Relaxed structures from a DFT study of these cases:
- O in place of one Ru atom in the top plane of the Ru(10-11) surface
- O in place of one Ru atom 0.3 Å below the Ru(10-11) surface
- O in place of one Ru atom 2.3 Å below the Ru(10-11) surface
- O in place of one Ru atom 4.4 Å below the Ru(10-11) surface

They can include metastable forms, forms that only their symmetry keeps from distorting, and reference structures, such as a clean host or a free molecule. Many lattices were held, and may come from another functional. Learned potentials proposed many of the starting structures, and made any amorphous part.

A slab (1 O and 59 Ru atoms), relaxed in rev-vdW-DF2 with the first 20 atoms held:
60
Lattice="8.3445 0 0 -2.6488 7.9129 0 0 0 24.1" pbc="T T F"
Ru 7.756 1.501 5.5
Ru 5.557 3.083 5.5
Ru 3.358 4.666 5.5
Ru 1.16 6.248 5.5
Ru -1.039 7.831 5.5
Ru 4.023 0.952 5.843
Ru 1.825 2.535 5.843
Ru -0.374 4.117 5.843
Ru 5.772 5.7 5.843
Ru 3.573 7.283 5.843
Ru 5.997 1.376 7.556
Ru 3.798 2.958 7.556
Ru 1.6 4.541 7.556
Ru -0.599 6.123 7.556
Ru 5.547 7.706 7.556
Ru 2.264 0.827 7.899
Ru 0.066 2.41 7.899
Ru 6.212 3.992 7.899
Ru 4.013 5.575 7.899
Ru 1.814 7.158 7.899
Ru 4.239 1.251 9.622
Ru 2.039 2.833 9.615
Ru -0.159 4.417 9.622
Ru 5.988 6 9.614
Ru 3.788 7.58 9.62
Ru 0.51 0.708 9.966
Ru 6.65 2.283 9.963
Ru 4.45 3.864 9.957
Ru 2.255 5.447 9.956
Ru 0.059 7.031 9.961
Ru 2.477 1.122 11.662
Ru 0.277 2.703 11.671
Ru 6.429 4.294 11.66
Ru 4.228 5.875 11.66
Ru 2.037 7.462 11.668
Ru 7.098 0.58 12.019
Ru 4.89 2.163 12.03
Ru 2.696 3.742 12.018
Ru 0.503 5.313 12.025
Ru -1.708 6.918 12.011
Ru 0.265 7.333 13.736
Ru 0.713 0.988 13.777
Ru 6.876 2.593 13.752
Ru 4.667 4.153 13.753
Ru 2.465 5.745 13.752
Ru 5.353 0.446 14.086
Ru 3.113 2.021 14.067
Ru 0.931 3.597 14.067
Ru -1.282 5.232 14.052
Ru 4.877 6.773 14.081
Ru 5.046 2.466 15.715
Ru 2.955 4.095 15.739
Ru 0.707 5.588 15.719
Ru -1.435 7.205 15.711
Ru 7.382 0.891 15.773
Ru 3.596 0.306 16.018
Ru 5.366 5.044 16.008
Ru 3.099 6.664 16.004
Ru -0.792 3.492 16.113
O -0.53 2.024 17.266

A slab (1 O and 59 Ru atoms), relaxed in rev-vdW-DF2 with the first 20 atoms held:
60
Lattice="8.3445 0 0 -2.6488 7.9129 0 0 0 24.1" pbc="T T F"
Ru 7.756 1.501 5.5
Ru 5.557 3.083 5.5
Ru 3.358 4.666 5.5
Ru 1.16 6.248 5.5
Ru -1.039 7.831 5.5
Ru 4.023 0.952 5.843
Ru 1.825 2.535 5.843
Ru -0.374 4.117 5.843
Ru 5.772 5.7 5.843
Ru 3.573 7.283 5.843
Ru 5.997 1.376 7.556
Ru 3.798 2.958 7.556
Ru 1.6 4.541 7.556
Ru -0.599 6.123 7.556
Ru 5.547 7.706 7.556
Ru 2.264 0.827 7.899
Ru 0.066 2.41 7.899
Ru 6.212 3.992 7.899
Ru 4.013 5.575 7.899
Ru 1.814 7.158 7.899
Ru 4.238 1.253 9.621
Ru 2.039 2.833 9.616
Ru -0.161 4.418 9.626
Ru 5.99 5.999 9.615
Ru 3.787 7.582 9.616
Ru 0.507 0.707 9.96
Ru 6.65 2.288 9.964
Ru 4.453 3.869 9.957
Ru 2.253 5.447 9.955
Ru 0.06 7.034 9.962
Ru 2.477 1.124 11.657
Ru 0.278 2.704 11.66
Ru 6.428 4.296 11.668
Ru 4.226 5.872 11.664
Ru 2.035 7.456 11.672
Ru 7.097 0.575 12.012
Ru 4.885 2.166 12.033
Ru 2.699 3.749 12.019
Ru 0.502 5.324 12.032
Ru -1.707 6.918 12.015
Ru 0.261 7.352 13.732
Ru 0.713 0.992 13.773
Ru 6.87 2.583 13.754
Ru 4.657 4.162 13.758
Ru 2.472 5.749 13.754
Ru 0.917 3.606 14.023
Ru 5.34 0.45 14.092
Ru 3.115 2.035 14.073
Ru -1.282 5.205 14.091
Ru 4.876 6.763 14.065
Ru 7.332 0.885 15.707
Ru 5.099 2.471 15.742
Ru -1.479 7.242 15.713
Ru 2.858 4.023 15.823
Ru 0.731 5.63 15.78
Ru 3.574 0.285 16.024
Ru 5.302 5.04 16.019
Ru 3.143 6.678 16.012
Ru -0.783 3.49 16.051
O 1.052 3.953 16.846

A slab (1 O and 59 Ru atoms), relaxed in rev-vdW-DF2 with the first 20 atoms held:
60
Lattice="8.3445 0 0 -2.6488 7.9129 0 0 0 24.1" pbc="T T F"
Ru 7.756 1.501 5.5
Ru 5.557 3.083 5.5
Ru 3.358 4.666 5.5
Ru 1.16 6.248 5.5
Ru -1.039 7.831 5.5
Ru 4.023 0.952 5.843
Ru 1.825 2.535 5.843
Ru -0.374 4.117 5.843
Ru 5.772 5.7 5.843
Ru 3.573 7.283 5.843
Ru 5.997 1.376 7.556
Ru 3.798 2.958 7.556
Ru 1.6 4.541 7.556
Ru -0.599 6.123 7.556
Ru 5.547 7.706 7.556
Ru 2.264 0.827 7.899
Ru 0.066 2.41 7.899
Ru 6.212 3.992 7.899
Ru 4.013 5.575 7.899
Ru 1.814 7.158 7.899
Ru 4.241 1.25 9.622
Ru 2.042 2.838 9.627
Ru -0.158 4.416 9.619
Ru 5.988 5.996 9.611
Ru 3.785 7.584 9.613
Ru 0.514 0.708 9.96
Ru 6.654 2.291 9.96
Ru 4.449 3.86 9.955
Ru 2.253 5.451 9.958
Ru 0.061 7.035 9.961
Ru 2.483 1.127 11.665
Ru 0.282 2.709 11.665
Ru 6.41 4.287 11.681
Ru 4.233 5.875 11.657
Ru 2.031 7.439 11.681
Ru 7.102 0.585 12.01
Ru 4.903 2.152 12.025
Ru 2.7 3.745 12.02
Ru 0.488 5.328 12.02
Ru -1.704 6.907 12.003
Ru 2.483 5.726 13.738
Ru 0.719 1.012 13.771
Ru 6.866 2.578 13.754
Ru 4.66 4.177 13.75
Ru 0.267 7.315 13.758
Ru 3.115 2.029 14.028
Ru 4.875 6.789 14.041
Ru 5.337 0.446 14.084
Ru 0.933 3.596 14.09
Ru -1.266 5.189 14.083
Ru 7.316 0.901 15.742
Ru 0.747 5.655 15.737
Ru -1.49 7.208 15.716
Ru 5.067 2.518 15.8
Ru 3.626 0.303 16.037
Ru 1.431 2.016 16.041
Ru -0.832 3.474 16.02
Ru 5.236 5.158 16.027
Ru 3.19 6.58 16.008
O 3.301 2.097 16.856

A slab (1 O and 59 Ru atoms), relaxed in rev-vdW-DF2 with the first 20 atoms held:
60
Lattice="8.3445 0 0 -2.6488 7.9129 0 0 0 24.1" pbc="T T F"
Ru 7.756 1.501 5.5
Ru 5.557 3.083 5.5
Ru 3.358 4.666 5.5
Ru 1.16 6.248 5.5
Ru -1.039 7.831 5.5
Ru 4.023 0.952 5.843
Ru 1.825 2.535 5.843
Ru -0.374 4.117 5.843
Ru 5.772 5.7 5.843
Ru 3.573 7.283 5.843
Ru 5.997 1.376 7.556
Ru 3.798 2.958 7.556
Ru 1.6 4.541 7.556
Ru -0.599 6.123 7.556
Ru 5.547 7.706 7.556
Ru 2.264 0.827 7.899
Ru 0.066 2.41 7.899
Ru 6.212 3.992 7.899
Ru 4.013 5.575 7.899
Ru 1.814 7.158 7.899
Ru 4.237 1.249 9.62
Ru 2.04 2.834 9.619
Ru -0.16 4.415 9.62
Ru 5.987 5.997 9.614
Ru 3.786 7.581 9.614
Ru 0.511 0.709 9.96
Ru 6.648 2.288 9.962
Ru 4.449 3.863 9.958
Ru 2.251 5.445 9.958
Ru 0.06 7.031 9.962
Ru 2.477 1.129 11.668
Ru 0.284 2.707 11.668
Ru 6.41 4.286 11.677
Ru 4.225 5.87 11.664
Ru 2.029 7.439 11.677
Ru 7.096 0.575 12.014
Ru 4.889 2.159 12.016
Ru 2.693 3.741 12.019
Ru 0.495 5.322 12.016
Ru -1.707 6.911 12.014
Ru 4.65 4.18 13.749
Ru 2.487 5.737 13.749
Ru 0.721 1.002 13.754
Ru 6.871 2.573 13.753
Ru 0.259 7.332 13.752
Ru 4.875 6.772 14.05
Ru 5.324 0.44 14.06
Ru 3.108 2.043 14.089
Ru 0.951 3.595 14.089
Ru -1.273 5.188 14.059
Ru 7.301 0.919 15.731
Ru 5.146 2.478 15.714
Ru 0.717 5.666 15.714
Ru -1.445 7.214 15.731
Ru 3.579 0.33 16.013
Ru 1.355 1.882 16.014
Ru -0.823 3.499 16.013
Ru 5.316 5.02 16.1
Ru 3.073 6.635 16.1
O 4.159 5.778 17.37

A slab (1 O and 59 Ru atoms), relaxed in rev-vdW-DF2 with the first 20 atoms held:
60
Lattice="8.3445 0 0 -2.6488 7.9129 0 0 0 24.1" pbc="T T F"
Ru 7.756 1.501 5.5
Ru 5.557 3.083 5.5
Ru 3.358 4.666 5.5
Ru 1.16 6.248 5.5
Ru -1.039 7.831 5.5
Ru 4.023 0.952 5.843
Ru 1.825 2.535 5.843
Ru -0.374 4.117 5.843
Ru 5.772 5.7 5.843
Ru 3.573 7.283 5.843
Ru 5.997 1.376 7.556
Ru 3.798 2.958 7.556
Ru 1.6 4.541 7.556
Ru -0.599 6.123 7.556
Ru 5.547 7.706 7.556
Ru 2.264 0.827 7.899
Ru 0.066 2.41 7.899
Ru 6.212 3.992 7.899
Ru 4.013 5.575 7.899
Ru 1.814 7.158 7.899
Ru 4.228 1.248 9.63
Ru 2.044 2.84 9.613
Ru -0.159 4.405 9.63
Ru 5.989 6.007 9.622
Ru 3.795 7.586 9.622
Ru 0.522 0.725 9.96
Ru 6.65 2.288 9.964
Ru 4.455 3.869 9.958
Ru 2.255 5.453 9.958
Ru 0.059 7.032 9.964
Ru 2.509 1.14 11.663
Ru 0.285 2.741 11.663
Ru 6.427 4.3 11.668
Ru 4.216 5.857 11.653
Ru 2.037 7.46 11.668
Ru 7.063 0.616 11.99
Ru 4.906 2.156 12.012
Ru 2.692 3.74 12.024
Ru 0.487 5.337 12.012
Ru -1.659 6.893 11.99
O 0.213 0.296 13.246
Ru 6.835 2.598 13.769
Ru 4.668 4.152 13.769
Ru 2.454 5.745 13.769
Ru 0.293 7.307 13.769
Ru 5.344 0.449 14.095
Ru 3.089 2 14.088
Ru 0.915 3.565 14.088
Ru -1.271 5.211 14.096
Ru 4.87 6.766 14.138
Ru 5.088 2.471 15.739
Ru 2.896 4.024 15.744
Ru 0.727 5.61 15.739
Ru 7.299 0.927 15.801
Ru -1.439 7.216 15.801
Ru 1.324 1.839 15.915
Ru 3.572 0.308 16.033
Ru -0.842 3.485 16.033
Ru 5.305 5.084 16.048
Ru 3.136 6.645 16.048

A slab (1 O and 59 Ru atoms), relaxed in rev-vdW-DF2 with the first 20 atoms held:
60
Lattice="8.3445 0 0 -2.6488 7.9129 0 0 0 24.1" pbc="T T F"
Ru 7.756 1.501 5.5
Ru 5.557 3.083 5.5
Ru 3.358 4.666 5.5
Ru 1.16 6.248 5.5
Ru -1.039 7.831 5.5
Ru 4.023 0.952 5.843
Ru 1.825 2.535 5.843
Ru -0.374 4.117 5.843
Ru 5.772 5.7 5.843
Ru 3.573 7.283 5.843
Ru 5.997 1.376 7.556
Ru 3.798 2.958 7.556
Ru 1.6 4.541 7.556
Ru -0.599 6.123 7.556
Ru 5.547 7.706 7.556
Ru 2.264 0.827 7.899
Ru 0.066 2.41 7.899
Ru 6.212 3.992 7.899
Ru 4.013 5.575 7.899
Ru 1.814 7.158 7.899
Ru 4.224 1.249 9.63
Ru 2.044 2.839 9.615
Ru -0.156 4.402 9.63
Ru 5.985 6 9.616
Ru 3.791 7.58 9.616
Ru 0.511 0.709 9.97
Ru 6.65 2.286 9.96
Ru 4.451 3.87 9.955
Ru 2.257 5.449 9.955
Ru 0.058 7.031 9.96
Ru 2.474 1.118 11.677
Ru 0.276 2.7 11.677
Ru 6.422 4.292 11.657
Ru 4.237 5.885 11.66
Ru 2.033 7.451 11.657
Ru 7.112 0.564 12.009
Ru 4.898 2.161 12.006
Ru 2.688 3.733 12.014
Ru 0.496 5.33 12.005
Ru -1.722 6.923 12.01
Ru 6.856 2.589 13.742
Ru 4.681 4.146 13.743
Ru 2.447 5.753 13.744
Ru 0.28 7.322 13.742
Ru 5.336 0.444 14.049
Ru -1.271 5.2 14.049
Ru 4.838 6.72 14.04
Ru 3.125 2.045 14.073
Ru 0.949 3.611 14.073
O 0.587 0.814 14.81
Ru 5.127 2.493 15.732
Ru 2.918 4.051 15.74
Ru 0.738 5.652 15.731
Ru 7.236 0.887 15.768
Ru -1.454 7.142 15.768
Ru 3.599 0.337 16.019
Ru -0.821 3.519 16.019
Ru 5.312 5.062 16.027
Ru 3.116 6.642 16.027
Ru 1.435 1.992 16.085

A slab (1 O and 59 Ru atoms), relaxed in rev-vdW-DF2 with the first 20 atoms held:
60
Lattice="8.3445 0 0 -2.6488 7.9129 0 0 0 24.1" pbc="T T F"
Ru 7.756 1.501 5.5
Ru 5.557 3.083 5.5
Ru 3.358 4.666 5.5
Ru 1.16 6.248 5.5
Ru -1.039 7.831 5.5
Ru 4.023 0.952 5.843
Ru 1.825 2.535 5.843
Ru -0.374 4.117 5.843
Ru 5.772 5.7 5.843
Ru 3.573 7.283 5.843
Ru 5.997 1.376 7.556
Ru 3.798 2.958 7.556
Ru 1.6 4.541 7.556
Ru -0.599 6.123 7.556
Ru 5.547 7.706 7.556
Ru 2.264 0.827 7.899
Ru 0.066 2.41 7.899
Ru 6.212 3.992 7.899
Ru 4.013 5.575 7.899
Ru 1.814 7.158 7.899
Ru 4.222 1.251 9.63
Ru 2.044 2.839 9.613
Ru -0.154 4.401 9.629
Ru 5.988 6.004 9.622
Ru 3.793 7.584 9.622
Ru 0.512 0.712 9.963
Ru 6.646 2.289 9.96
Ru 4.451 3.872 9.957
Ru 2.258 5.45 9.958
Ru 0.062 7.029 9.96
Ru 6.421 4.302 11.649
Ru 2.042 7.455 11.649
Ru 2.477 1.123 11.681
Ru 0.279 2.706 11.681
Ru 4.229 5.876 11.662
Ru 7.121 0.559 12.015
Ru 4.91 2.167 12
Ru 2.689 3.736 12.013
Ru 0.496 5.344 12
Ru -1.73 6.93 12.015
Ru 6.865 2.557 13.736
Ru 4.676 4.151 13.745
Ru 2.452 5.752 13.745
Ru 0.246 7.321 13.736
Ru 4.891 6.796 14.039
Ru 5.342 0.442 14.054
Ru 3.072 1.997 14.081
Ru 0.919 3.547 14.081
Ru -1.276 5.206 14.054
Ru 7.331 0.895 15.736
Ru 5.099 2.442 15.706
Ru 2.925 4.062 15.722
Ru 0.698 5.61 15.706
Ru -1.478 7.235 15.736
Ru 3.621 0.291 16.001
Ru 1.43 1.986 16.012
Ru -0.873 3.526 16
Ru 5.311 5.057 16.012
Ru 3.11 6.641 16.012
O 0.465 0.646 17.074

A slab (1 O and 59 Ru atoms), relaxed in rev-vdW-DF2 with the first 20 atoms held:
60
Lattice="8.3445 0 0 -2.6488 7.9129 0 0 0 24.1" pbc="T T F"
Ru 7.756 1.501 5.5
Ru 5.557 3.083 5.5
Ru 3.358 4.666 5.5
Ru 1.16 6.248 5.5
Ru -1.039 7.831 5.5
Ru 4.023 0.952 5.843
Ru 1.825 2.535 5.843
Ru -0.374 4.117 5.843
Ru 5.772 5.7 5.843
Ru 3.573 7.283 5.843
Ru 5.997 1.376 7.556
Ru 3.798 2.958 7.556
Ru 1.6 4.541 7.556
Ru -0.599 6.123 7.556
Ru 5.547 7.706 7.556
Ru 2.264 0.827 7.899
Ru 0.066 2.41 7.899
Ru 6.212 3.992 7.899
Ru 4.013 5.575 7.899
Ru 1.814 7.158 7.899
Ru 4.246 1.25 9.611
Ru 2.045 2.823 9.577
Ru -0.171 4.418 9.578
Ru 5.984 6.006 9.611
Ru 3.802 7.601 9.626
Ru 2.255 5.451 9.949
Ru 0.489 0.717 9.976
Ru 6.67 2.273 9.976
Ru 4.447 3.875 9.956
Ru 0.065 7.03 9.957
Ru 2.496 1.096 11.659
Ru 6.391 4.298 11.659
Ru 4.237 5.86 11.658
Ru 2.013 7.461 11.658
Ru 7.112 0.606 12.002
Ru 4.896 2.16 12.007
Ru 2.73 3.726 11.987
Ru 0.468 5.354 11.988
Ru -1.704 6.911 12.008
O 0.78 3.402 12.153
Ru 0.712 0.947 13.775
Ru 6.817 2.559 13.775
Ru 4.647 4.148 13.759
Ru 2.47 5.751 13.764
Ru 0.26 7.308 13.759
Ru 5.317 0.429 14.076
Ru 3.104 1.988 14.07
Ru 0.899 3.569 14.135
Ru -1.301 5.158 14.069
Ru 4.864 6.761 14.077
Ru 7.313 0.886 15.746
Ru 5.119 2.471 15.723
Ru 2.91 4.049 15.732
Ru 0.716 5.628 15.731
Ru -1.48 7.221 15.724
Ru 3.573 0.318 16.043
Ru 1.37 1.89 16.041
Ru -0.842 3.483 16.041
Ru 5.314 5.071 16.043
Ru 3.108 6.639 16.04

A slab (1 O and 59 Ru atoms), relaxed in rev-vdW-DF2 with the first 20 atoms held:
60
Lattice="8.3445 0 0 -2.6488 7.9129 0 0 0 24.1" pbc="T T F"
Ru 7.756 1.501 5.5
Ru 5.557 3.083 5.5
Ru 3.358 4.666 5.5
Ru 1.16 6.248 5.5
Ru -1.039 7.831 5.5
Ru 4.023 0.952 5.843
Ru 1.825 2.535 5.843
Ru -0.374 4.117 5.843
Ru 5.772 5.7 5.843
Ru 3.573 7.283 5.843
Ru 5.997 1.376 7.556
Ru 3.798 2.958 7.556
Ru 1.6 4.541 7.556
Ru -0.599 6.123 7.556
Ru 5.547 7.706 7.556
Ru 2.264 0.827 7.899
Ru 0.066 2.41 7.899
Ru 6.212 3.992 7.899
Ru 4.013 5.575 7.899
Ru 1.814 7.158 7.899
Ru 4.238 1.26 9.613
Ru 2.046 2.813 9.614
Ru -0.181 4.416 9.613
Ru 5.996 6.002 9.612
Ru 3.797 7.593 9.626
Ru 0.486 0.679 9.976
Ru 6.635 2.258 9.974
Ru 4.463 3.882 9.955
Ru 2.27 5.474 9.957
Ru 0.066 7.047 9.955
O 0.754 3.366 11.221
Ru 2.503 1.085 11.681
Ru 6.379 4.301 11.68
Ru 4.243 5.863 11.668
Ru 2.014 7.468 11.668
Ru 7.102 0.593 11.991
Ru 4.895 2.166 12.01
Ru 2.672 3.728 12.005
Ru 0.487 5.301 12.003
Ru -1.698 6.913 12.011
Ru 6.859 2.574 13.748
Ru 0.713 0.991 13.751
Ru 4.659 4.152 13.759
Ru 2.462 5.74 13.755
Ru 0.259 7.319 13.758
Ru 5.319 0.434 14.078
Ru 3.101 2.012 14.079
Ru 0.945 3.632 14.122
Ru -1.276 5.163 14.079
Ru 4.869 6.764 14.079
Ru 7.313 0.887 15.726
Ru 5.138 2.479 15.718
Ru -1.479 7.242 15.72
Ru 2.925 4.063 15.753
Ru 0.724 5.647 15.752
Ru 3.569 0.332 16.031
Ru 1.36 1.899 16.037
Ru -0.831 3.475 16.035
Ru 5.327 5.072 16.031
Ru 3.116 6.65 16.035
